Relaxed surfaces of AuCa3I5 (P-3m1)

Miller indices refer to the conventional cell with roughly a = 4.5 Å, c = 39.4 Å. A slab's termination, or an adsorbate's site, needn't be the most stable one. Unless it was free, the lattice is the bulk crystal's, which may come from another functional.

A (0001) slab (2 Au, 6 Ca and 10 I atoms), relaxed in r2SCAN+rVV10:
18
Lattice="4.4205 0 0 -2.2103 3.8283 0 0 0 51.5283" pbc="T T F"
I 2.21 1.276 7.51
Ca 0 0 9.304
I 0 2.552 11.098
I 2.21 1.276 14.538
Ca 0 0 16.332
I 0 2.552 18.126
I 0 0 21.595
Ca 0 2.552 23.376
Au 2.21 1.276 25.093
Au 0 2.552 26.435
Ca 2.21 1.276 28.152
I 0 0 29.933
I 2.21 1.276 33.403
Ca 0 0 35.196
I 0 2.552 36.99
I 2.21 1.276 40.431
Ca 0 0 42.225
I 0 2.552 44.018
